Relaxed structures: I4/mmm In(101) on P-3m1 Ti2O(0001)

7 cells of In(101) on 9 of Ti2O(0001), with [3-1-3] along [11-20]; the film is strained by +1.1% and +0.5% in the plane and −1.1% along its normal. The learned potential PET-MAD placed the film on the substrate, for up to three pairs of terminations. DFT then relaxed up to 6 Å on each side of the interface, with the rest of the substrate held and the rest of the film rigid, and the same atoms of each slab alone.

The interface (In35O27Ti54), relaxed in r2SCAN+rVV10:
116
Lattice="8.8444 0 0 -4.4222 7.6595 0 0 0 40.32" pbc="T T F"
O -0.001 0.003 7.25
O 2.947 0.003 7.25
O 5.895 0.003 7.25
O -1.475 2.556 7.25
O 1.473 2.556 7.25
O 4.421 2.556 7.25
O -2.949 5.109 7.25
O -0.001 5.109 7.25
O 2.947 5.109 7.25
Ti -0.001 1.705 8.137
Ti 2.947 1.705 8.137
Ti 5.895 1.705 8.137
Ti -1.475 4.258 8.137
Ti 1.473 4.258 8.137
Ti 4.421 4.258 8.137
Ti -2.949 6.811 8.137
Ti -0.001 6.811 8.137
Ti 2.947 6.811 8.137
Ti 1.475 0.85 10.486
Ti 4.423 0.85 10.486
Ti 7.371 0.85 10.486
Ti 0 3.403 10.486
Ti 2.949 3.403 10.486
Ti 5.897 3.403 10.486
Ti -1.474 5.956 10.486
Ti 1.474 5.956 10.486
Ti 4.423 5.956 10.486
O 0 0 11.748
O 2.948 0 11.748
O 5.896 0 11.748
O -1.474 2.553 11.748
O 1.474 2.553 11.748
O 4.422 2.553 11.748
O -2.948 5.106 11.748
O 0 5.106 11.748
O 2.948 5.106 11.748
Ti 0 1.702 13.045
Ti 2.948 1.702 13.045
Ti 5.896 1.702 13.045
Ti -1.474 4.255 13.045
Ti 1.474 4.255 13.045
Ti 4.422 4.255 13.045
Ti -2.948 6.808 13.045
Ti 0 6.808 13.045
Ti 2.948 6.808 13.045
Ti 1.479 0.841 15.27
Ti 4.429 0.846 15.274
Ti 7.374 0.847 15.274
Ti 0.001 3.397 15.271
Ti 2.958 3.394 15.271
Ti 5.902 3.398 15.274
Ti -1.471 5.956 15.27
Ti 1.482 5.958 15.271
Ti 4.432 5.953 15.27
O 5.913 0.003 16.575
O 1.477 2.526 16.556
O 4.428 2.534 16.575
O 7.363 2.551 16.572
O -2.948 5.11 16.58
O -0.009 5.119 16.554
O 2.974 5.108 16.557
O -1.474 7.649 16.583
O -4.41 7.652 16.582
Ti 1.478 4.25 17.79
Ti -0.008 1.706 17.876
Ti 2.928 1.675 17.892
Ti 5.901 1.696 17.905
Ti 4.425 4.231 17.876
Ti -1.471 4.281 17.875
Ti -2.943 6.8 17.929
Ti 0.022 6.811 17.878
Ti 2.982 6.79 17.891
Ti 0.023 3.436 19.993
Ti 2.906 3.395 19.998
Ti 1.509 5.902 20.006
Ti 7.354 0.794 20.115
Ti 1.368 0.852 20.149
Ti 4.396 0.883 20.121
Ti 5.972 3.412 20.099
Ti 4.473 5.852 20.144
Ti -1.396 6.02 20.139
In 1.49 4.222 22.402
In -1.138 2.536 22.456
In 4.284 2.855 22.461
In 1.273 7.328 22.504
In -2.646 5.078 22.634
In 4.267 7.436 22.632
In 2.808 0.278 22.655
In 5.028 0.083 25.334
In 1.785 1.163 25.305
In 1.329 4.405 25.291
In 7.578 2.126 25.361
In 4.48 3.279 25.353
In -1.68 5.493 25.4
In 3.891 6.412 25.398
In 4.555 0.75 28.212
In 1.396 1.845 28.212
In 7.082 2.939 28.212
In 3.923 4.033 28.212
In 0.764 5.127 28.212
In -2.394 6.221 28.212
In 3.291 7.316 28.212
In 0.75 0.014 30.806
In 6.435 1.108 30.806
In 3.277 2.202 30.806
In 0.118 3.296 30.806
In 5.804 4.391 30.806
In 2.645 5.485 30.806
In -0.514 6.579 30.806
In 2.625 0.38 33.492
In -0.533 1.474 33.492
In 5.152 2.568 33.492
In 1.994 3.663 33.492
In -1.165 4.757 33.492
In 4.521 5.851 33.492
In 1.362 6.945 33.492

The strained slab of I4/mmm In(101) alone (In35), relaxed in r2SCAN+rVV10:
35
Lattice="8.8444 0 0 -4.4222 7.6595 0 0 0 24" pbc="T T F"
In -0.09 0.87 6.704
In 5.596 1.964 6.704
In 2.437 3.057 6.704
In -0.722 4.153 6.703
In 4.963 5.246 6.705
In 1.805 6.341 6.704
In -1.354 7.435 6.705
In 1.974 1.084 9.366
In -1.185 2.179 9.366
In 4.5 3.273 9.366
In 1.342 4.367 9.366
In -1.817 5.461 9.366
In 3.869 6.557 9.366
In 0.71 7.65 9.366
In 7.093 0.258 11.988
In 3.934 1.353 11.988
In 0.776 2.447 11.988
In 6.462 3.541 11.988
In 3.303 4.635 11.988
In 0.144 5.729 11.988
In -3.015 6.824 11.988
In 0.129 0.616 14.582
In 5.815 1.71 14.582
In 2.656 2.804 14.582
In -0.502 3.899 14.582
In 5.183 4.993 14.582
In 2.025 6.087 14.582
In -1.134 7.181 14.582
In 2.005 0.982 17.269
In -1.154 2.076 17.269
In 4.532 3.171 17.269
In 1.373 4.265 17.269
In -1.785 5.359 17.269
In 3.901 6.453 17.269
In 0.742 7.547 17.269
